Relaxed structures: F-43m InAs(100) on I-4 Cu2ZnGeTe4(001)

4 cells of InAs(100) on 2 of Cu2ZnGeTe4(001), with [01-1] along [110]; the film is strained by −1.5% and −1.5% in the plane and +2.0% along its normal. The learned potential PET-MAD placed the film on the substrate, for up to three pairs of terminations. DFT then relaxed up to 6 Å on each side of the interface, with the rest of the substrate held and the rest of the film rigid, and the same atoms of each slab alone.

The interface (32 As, 16 Cu, 8 Ge, 32 In, 32 Te and 8 Zn atoms), relaxed in r2SCAN+rVV10:
128
Lattice="5.9938 5.9938 0 -5.9938 5.9938 0 0 0 60.48" pbc="T T F"
Ge 1.368 9.97 7.123
Te 1.425 7.291 7.233
Te 1.09 2.091 7.448
Te -1.348 10.322 7.432
Te -1.075 3.926 7.458
Cu 3.636 6.529 8.244
Zn 0.06 0.183 8.935
Cu 2.967 3.017 8.943
Cu 2.914 8.94 8.866
Zn -0.08 5.886 8.953
Te -1.522 7.536 10.402
Te 1.458 10.464 10.41
Te -1.576 1.617 10.531
Te 1.525 4.445 10.497
Cu 0 2.997 11.973
Ge -2.997 5.994 11.973
Ge 2.997 5.994 11.973
Cu 0 8.991 11.973
Te 1.432 1.493 13.481
Te -1.432 4.501 13.481
Te 1.432 7.486 13.481
Te -1.432 10.495 13.481
Cu 0 0 14.956
Zn -2.997 2.997 14.956
Zn 2.997 2.997 14.956
Cu 0 5.994 14.956
Te -4.501 4.562 16.431
Te 1.493 4.562 16.431
Te -1.493 7.426 16.431
Te 4.501 7.426 16.431
Ge 0 2.997 17.938
Cu -2.997 5.994 17.938
Cu 2.997 5.994 17.938
Ge 0 8.991 17.938
Te -1.565 4.489 19.446
Te 4.429 4.489 19.446
Te -4.429 7.498 19.446
Te 1.565 7.498 19.446
Zn 0 0 20.921
Cu -2.997 2.997 20.921
Cu 2.997 2.997 20.921
Zn 0 5.994 20.921
Te -1.504 1.565 22.396
Te 1.504 4.429 22.396
Te -1.504 7.559 22.396
Te 1.504 10.423 22.396
Cu 0 2.997 23.903
Ge -2.997 5.994 23.903
Ge 2.997 5.994 23.903
Cu 0 8.991 23.903
Te 1.405 1.533 25.422
Te -1.405 4.46 25.422
Te 1.417 7.489 25.395
Te -1.415 10.493 25.395
Cu 0.008 5.998 26.884
Cu 5.987 5.989 26.886
Zn -2.931 8.973 26.884
Zn 2.934 9.007 26.887
Te -4.435 4.636 28.348
Te -1.557 7.352 28.346
Te 1.494 4.555 28.386
Te 4.502 7.432 28.388
In 0.001 8.99 29.919
Cu -2.995 5.994 29.952
Ge 2.997 5.994 30.065
In 0.002 2.998 30.326
As -1.671 4.667 31.366
As -4.321 7.32 31.365
As 4.443 4.555 31.465
As 1.552 7.432 31.465
In 0.058 0.087 32.986
In 2.915 2.944 32.982
In -2.914 3.05 32.982
In -0.056 5.908 32.987
As -1.497 1.501 34.55
As 1.498 4.492 34.55
As -1.483 7.509 34.519
As 1.483 10.472 34.519
In 0.001 2.997 36.086
In -2.996 5.994 36.086
In 2.997 5.994 36.086
In 0.001 8.99 36.086
As 1.499 1.498 37.638
As -1.498 4.495 37.638
As 4.496 4.495 37.638
As 1.499 7.492 37.638
In 0.001 0 39.19
In -2.996 2.997 39.19
In 2.997 2.997 39.19
In 0.001 5.994 39.19
As -1.498 1.498 40.741
As -4.495 4.495 40.741
As 1.499 4.495 40.741
As -1.498 7.492 40.741
In 0.001 2.997 42.293
In -2.996 5.994 42.293
In 2.997 5.994 42.293
In 0.001 8.99 42.293
As 1.499 1.498 43.845
As -1.498 4.495 43.845
As 4.496 4.495 43.845
As 1.499 7.492 43.845
In 0.001 0 45.397
In -2.996 2.997 45.397
In 2.997 2.997 45.397
In 0.001 5.994 45.397
As -1.498 1.498 46.949
As -4.495 4.495 46.949
As 1.499 4.495 46.949
As -1.498 7.492 46.949
In 0.001 2.997 48.501
In -2.996 5.994 48.501
In 2.997 5.994 48.501
In 0.001 8.99 48.501
As -1.503 4.503 50.043
As 4.491 4.503 50.043
As -4.486 7.487 50.044
As 1.508 7.487 50.044
In -0.002 0.004 51.611
In -3 3.002 51.613
In 2.994 3.002 51.613
In -0.002 5.998 51.611
As -1.228 1.771 53.24
As 1.238 4.242 53.241
As -1.228 7.765 53.24
As 1.238 10.236 53.241
In -2.989 6.003 53.39
In 3.005 6.003 53.39

The strained slab of F-43m InAs(100) alone (32 As and 32 In atoms), relaxed in r2SCAN+rVV10:
64
Lattice="5.9938 5.9938 0 -5.9938 5.9938 0 0 0 35.84" pbc="T T F"
In -0.002 2.996 6.732
In -0.002 8.99 6.732
As -1.767 4.76 6.946
As 4.227 4.76 6.946
As -4.232 7.225 6.946
As 1.762 7.225 6.946
In 2.994 2.996 8.591
In -0.002 5.993 8.591
In 5.991 5.993 8.591
In 2.994 8.99 8.591
As -1.495 1.504 10.159
As 1.491 4.49 10.159
As -1.495 7.498 10.159
As 1.491 10.483 10.159
In -0.003 2.998 11.705
In -2.999 5.995 11.705
In 2.994 5.995 11.705
In -0.003 8.992 11.705
As 1.496 1.5 13.257
As -1.501 4.497 13.257
As 4.493 4.497 13.257
As 1.496 7.493 13.257
In 2.994 2.998 14.809
In -0.003 5.995 14.809
In 5.991 5.995 14.809
In 2.994 8.992 14.809
As 1.496 4.497 16.361
As -1.501 7.493 16.361
As 4.493 7.493 16.361
As 1.496 10.49 16.361
In -0.003 2.998 17.912
In -2.999 5.995 17.912
In 2.994 5.995 17.912
In -0.003 8.992 17.912
As 1.496 1.5 19.465
As -1.501 4.497 19.465
As 4.493 4.497 19.465
As 1.496 7.493 19.465
In 2.994 2.998 21.016
In -0.003 5.995 21.016
In 5.991 5.995 21.016
In 2.994 8.992 21.016
As 1.496 4.497 22.568
As -1.501 7.493 22.568
As 4.493 7.493 22.568
As 1.496 10.49 22.568
In -0.003 2.998 24.12
In -2.999 5.995 24.12
In 2.994 5.995 24.12
In -0.003 8.992 24.12
As -1.506 4.504 25.663
As 4.488 4.504 25.663
As -4.489 7.488 25.663
As 1.504 7.488 25.663
In -0.006 0.005 27.23
In -3.003 3.004 27.233
In 2.991 3.004 27.233
In -0.006 5.999 27.23
As -1.232 1.772 28.86
As 1.235 4.243 28.86
As -1.232 7.766 28.86
As 1.235 10.237 28.86
In -2.993 6.005 29.009
In 3.001 6.005 29.009

The interface (32 As, 16 Cu, 8 Ge, 32 In, 32 Te and 8 Zn atoms), relaxed in r2SCAN+rVV10:
128
Lattice="5.9938 5.9938 0 -5.9938 5.9938 0 0 0 61.44" pbc="T T F"
Ge 1.368 9.97 6.821
Te 1.425 7.291 6.931
Te 1.09 2.091 7.146
Te -1.348 10.322 7.13
Te -1.075 3.926 7.157
Cu 3.636 6.529 7.942
Zn 0.06 0.183 8.634
Cu 2.967 3.017 8.641
Cu 2.914 8.94 8.565
Zn -0.08 5.886 8.651
Te -1.522 7.536 10.1
Te 1.458 10.464 10.108
Te -1.576 1.617 10.23
Te 1.525 4.445 10.195
Cu 0 2.997 11.672
Ge -2.997 5.994 11.672
Ge 2.997 5.994 11.672
Cu 0 8.991 11.672
Te 1.432 1.493 13.179
Te -1.432 4.501 13.179
Te 1.432 7.486 13.179
Te -1.432 10.495 13.179
Cu 0 0 14.654
Zn -2.997 2.997 14.654
Zn 2.997 2.997 14.654
Cu 0 5.994 14.654
Te -4.501 4.562 16.129
Te 1.493 4.562 16.129
Te -1.493 7.426 16.129
Te 4.501 7.426 16.129
Ge 0 2.997 17.637
Cu -2.997 5.994 17.637
Cu 2.997 5.994 17.637
Ge 0 8.991 17.637
Te -1.565 4.489 19.144
Te 4.429 4.489 19.144
Te -4.429 7.498 19.144
Te 1.565 7.498 19.144
Zn 0 0 20.619
Cu -2.997 2.997 20.619
Cu 2.997 2.997 20.619
Zn 0 5.994 20.619
Te -1.504 1.565 22.094
Te 1.504 4.429 22.094
Te -1.504 7.559 22.094
Te 1.504 10.423 22.094
Cu 0 2.997 23.602
Ge -2.997 5.994 23.602
Ge 2.997 5.994 23.602
Cu 0 8.991 23.602
Te 1.314 1.392 25.103
Te -1.498 4.37 25.123
Te 1.435 7.495 25.089
Te -1.442 10.505 25.116
Zn 2.859 2.963 26.413
Cu -0.177 6.044 26.4
Zn 2.861 9.012 26.737
Cu -0.041 11.944 26.771
Te -1.222 7.864 27.757
Te 1.489 4.649 27.946
Te 4.471 7.488 28.195
Te -4.428 4.619 28.367
Cu -2.367 5.949 28.843
Ge -0.083 3.188 29.535
As 3.401 4.238 29.766
As -1.685 4.643 30.727
In -0.885 7.269 30.665
In 0.997 9.34 30.949
In 3.909 6.375 31.079
In 1.731 3.103 31.468
As -0.177 11.113 32.54
As 2.74 8.107 32.606
As 0.004 4.735 32.663
As -2.692 7.564 32.772
In -1.596 3.394 34.223
In -4.571 6.392 34.193
In 1.416 6.453 34.181
In -1.536 9.467 34.167
As -0.107 1.892 35.748
As -3.104 4.889 35.748
As 2.89 4.889 35.748
As -0.107 7.886 35.748
In 1.391 3.39 37.3
In -1.606 6.387 37.3
In 4.388 6.387 37.3
In 1.391 9.384 37.3
As -0.107 4.889 38.852
As -3.104 7.886 38.852
As 2.89 7.886 38.852
As -0.107 10.883 38.852
In -1.606 3.39 40.404
In -4.603 6.387 40.404
In 1.391 6.387 40.404
In -1.606 9.384 40.404
As -0.107 1.892 41.955
As -3.104 4.889 41.955
As 2.89 4.889 41.955
As -0.107 7.886 41.955
In 1.391 3.39 43.507
In -1.606 6.387 43.507
In 4.388 6.387 43.507
In 1.391 9.384 43.507
As -0.107 4.889 45.059
As -3.104 7.886 45.059
As 2.89 7.886 45.059
As -0.107 10.883 45.059
In -1.606 3.39 46.611
In -4.603 6.387 46.611
In 1.391 6.387 46.611
In -1.606 9.384 46.611
As -0.107 1.892 48.163
As -3.104 4.889 48.163
As 2.89 4.889 48.163
As -0.107 7.886 48.163
In 1.402 3.412 49.707
In -1.624 6.375 49.705
In 4.369 6.375 49.705
In 1.402 9.406 49.707
As -0.11 4.894 51.283
As -3.107 7.888 51.281
As 2.887 7.888 51.281
As -0.11 10.888 51.283
In -1.262 3.048 52.763
In -4.946 6.736 52.766
In 1.047 6.736 52.766
In -1.262 9.042 52.763
As -0.113 1.893 54.697
As -0.113 7.887 54.697

The strained slab of F-43m InAs(100) alone (32 As and 32 In atoms), relaxed in r2SCAN+rVV10:
64
Lattice="5.9938 5.9938 0 -5.9938 5.9938 0 0 0 40.32" pbc="T T F"
As 3.242 4.562 7.433
As -3.429 5.242 7.455
In 1.802 3.683 9.308
In 4.11 6.002 9.313
In -1.943 6.065 9.32
In 1.729 9.75 9.313
As -0.072 4.87 10.77
As 2.92 7.878 10.769
As -3.071 7.874 10.872
As -0.08 10.87 10.871
In -1.563 3.367 12.371
In -4.583 6.385 12.406
In 1.409 6.39 12.368
In -1.568 9.364 12.41
As -0.078 1.881 13.941
As -3.075 4.878 13.941
As 2.919 4.878 13.941
As -0.078 7.875 13.941
In 1.421 3.379 15.493
In -1.576 6.376 15.493
In 4.418 6.376 15.493
In 1.421 9.373 15.493
As -0.078 4.878 17.045
As -3.075 7.875 17.045
As 2.919 7.875 17.045
As -0.078 10.872 17.045
In -1.576 3.379 18.597
In -4.573 6.376 18.597
In 1.421 6.376 18.597
In -1.576 9.373 18.597
As -0.078 1.881 20.149
As -3.075 4.878 20.149
As 2.919 4.878 20.149
As -0.078 7.875 20.149
In 1.421 3.379 21.701
In -1.576 6.376 21.701
In 4.418 6.376 21.701
In 1.421 9.373 21.701
As -0.078 4.878 23.253
As -3.075 7.875 23.253
As 2.919 7.875 23.253
As -0.078 10.872 23.253
In -1.576 3.379 24.804
In -4.573 6.376 24.804
In 1.421 6.376 24.804
In -1.576 9.373 24.804
As -0.078 1.881 26.356
As -3.075 4.878 26.356
As 2.919 4.878 26.356
As -0.078 7.875 26.356
In 1.432 3.401 27.9
In -1.595 6.364 27.898
In 4.399 6.364 27.898
In 1.432 9.395 27.9
As -0.08 4.883 29.477
As -3.078 7.877 29.474
As 2.916 7.877 29.474
As -0.08 10.877 29.477
In -1.232 3.037 30.956
In -4.917 6.725 30.96
In 1.077 6.725 30.96
In -1.232 9.031 30.956
As -0.083 1.882 32.89
As -0.083 7.876 32.89
